Relaxed structures: P-3m1 ZrSe2(0001) on P63/mmc BN(0001)

3 cells of ZrSe2(0001) on 7 of BN(0001), with [1-100] along [5-4-10]; the film is strained by +0.7% and +0.7% in the plane and +0.1% along its normal. The learned potential PET-MAD placed the film on the substrate, for up to three pairs of terminations. DFT then relaxed up to 6 Å on each side of the interface, with the rest of the substrate held and the rest of the film rigid, and the same atoms of each slab alone.

The interface (42 B, 42 N, 24 Se and 12 Zr atoms), relaxed in r2SCAN+rVV10:
120
Lattice="-1.2511 6.5011 0 -5.0046 -4.3341 0 0 0 56" pbc="T T F"
B -4.988 -2.889 7.279
N -4.988 -1.444 7.279
N -2.486 -1.444 7.279
B -3.737 -0.722 7.279
B -1.234 -0.722 7.279
N -3.737 0.723 7.279
N -1.235 0.723 7.279
B -4.988 1.445 7.279
B -2.486 1.445 7.279
N -4.988 2.89 7.279
N -2.486 2.89 7.279
B -3.737 3.612 7.279
B -1.234 3.612 7.279
N -1.235 5.057 7.279
N -5.014 -2.898 10.602
B -5.014 -1.454 10.602
B -2.512 -1.454 10.602
N -3.763 -0.732 10.602
N -1.261 -0.731 10.602
B -3.763 0.713 10.602
B -1.261 0.713 10.602
N -5.014 1.436 10.602
N -2.512 1.436 10.602
B -5.014 2.88 10.602
B -2.512 2.88 10.602
N -3.763 3.603 10.602
N -1.261 3.603 10.602
B -1.261 5.047 10.602
B -5.005 -2.889 13.971
N -5.005 -1.445 13.971
N -2.502 -1.445 13.971
B -3.753 -0.722 13.971
B -1.251 -0.722 13.971
N -3.753 0.722 13.971
N -1.251 0.722 13.971
B -5.005 1.445 13.971
B -2.502 1.445 13.971
N -5.005 2.889 13.971
N -2.502 2.889 13.971
B -3.753 3.612 13.971
B -1.251 3.612 13.971
N -1.251 5.056 13.971
N -5.005 -2.889 17.206
B -5.005 -1.445 17.206
B -2.502 -1.445 17.206
N -3.753 -0.722 17.206
N -1.251 -0.722 17.206
B -3.753 0.722 17.206
B -1.251 0.722 17.206
N -5.005 1.445 17.206
N -2.502 1.445 17.206
B -5.005 2.889 17.206
B -2.502 2.889 17.206
N -3.753 3.612 17.206
N -1.251 3.612 17.206
B -1.251 5.056 17.206
B -4.997 -2.895 20.527
N -4.998 -1.45 20.527
N -2.495 -1.45 20.527
B -3.746 -0.728 20.527
B -1.244 -0.728 20.527
N -3.746 0.717 20.526
N -1.244 0.717 20.527
B -4.998 1.44 20.527
B -2.495 1.44 20.527
N -4.997 2.884 20.526
N -2.495 2.884 20.527
B -3.746 3.607 20.527
B -1.244 3.607 20.527
N -1.244 5.051 20.527
N -4.999 -2.902 23.814
B -4.999 -1.457 23.83
B -2.497 -1.457 23.828
N -3.748 -0.735 23.834
N -1.246 -0.735 23.832
B -3.749 0.71 23.819
B -1.246 0.71 23.826
N -5 1.432 23.799
N -2.498 1.432 23.827
B -4.999 2.877 23.805
B -2.497 2.877 23.825
N -3.748 3.599 23.809
N -1.246 3.599 23.838
B -1.246 5.044 23.824
Se -2.317 -1.958 27.214
Se -4.819 0.928 27.214
Se -1.066 1.651 27.213
Zr -3.985 -3.404 28.765
Zr -2.734 0.208 28.765
Zr -1.483 3.819 28.76
Se -4.403 -1.238 30.316
Se -0.648 -0.515 30.316
Se -3.15 2.376 30.316
Se -2.317 -1.958 33.363
Se -4.819 0.931 33.363
Se -1.065 1.654 33.363
Zr -3.986 -3.404 34.921
Zr -2.734 0.208 34.921
Zr -1.483 3.82 34.921
Se -4.403 -1.236 36.478
Se -0.65 -0.513 36.478
Se -3.152 2.376 36.478
Se -2.317 -1.958 39.561
Se -4.819 0.931 39.561
Se -1.065 1.654 39.561
Zr -3.986 -3.404 41.119
Zr -2.734 0.208 41.119
Zr -1.483 3.82 41.119
Se -4.403 -1.236 42.676
Se -0.65 -0.513 42.676
Se -3.152 2.376 42.676
Se -2.318 -1.956 45.693
Se -4.82 0.933 45.693
Se -1.067 1.655 45.693
Zr -3.976 -3.401 47.238
Zr -2.725 0.211 47.238
Zr -1.474 3.823 47.238
Se -4.403 -1.237 48.787
Se -0.65 -0.515 48.787
Se -3.152 2.375 48.787

The strained slab of P-3m1 ZrSe2(0001) alone (24 Se and 12 Zr atoms), relaxed in r2SCAN+rVV10:
36
Lattice="-1.2511 6.5011 0 -5.0046 -4.3341 0 0 0 34.56" pbc="T T F"
Se -2.307 -1.963 6.512
Se -4.809 0.927 6.512
Se -1.056 1.649 6.512
Zr -3.975 -3.412 8.063
Zr -2.724 0.199 8.063
Zr -1.473 3.811 8.063
Se -4.393 -1.238 9.609
Se -0.639 -0.516 9.609
Se -3.142 2.373 9.609
Se -2.305 -1.962 12.624
Se -4.808 0.927 12.624
Se -1.054 1.65 12.624
Zr -3.974 -3.408 14.182
Zr -2.723 0.203 14.182
Zr -1.472 3.815 14.182
Se -4.392 -1.24 15.739
Se -0.638 -0.518 15.739
Se -3.141 2.372 15.739
Se -2.305 -1.962 18.822
Se -4.808 0.927 18.822
Se -1.054 1.65 18.822
Zr -3.974 -3.408 20.379
Zr -2.723 0.203 20.379
Zr -1.472 3.815 20.379
Se -4.392 -1.24 21.936
Se -0.638 -0.518 21.936
Se -3.141 2.372 21.936
Se -2.307 -1.96 24.953
Se -4.809 0.929 24.953
Se -1.055 1.651 24.953
Zr -3.965 -3.405 26.498
Zr -2.714 0.207 26.498
Zr -1.463 3.819 26.498
Se -4.392 -1.241 28.048
Se -0.639 -0.519 28.048
Se -3.141 2.37 28.048
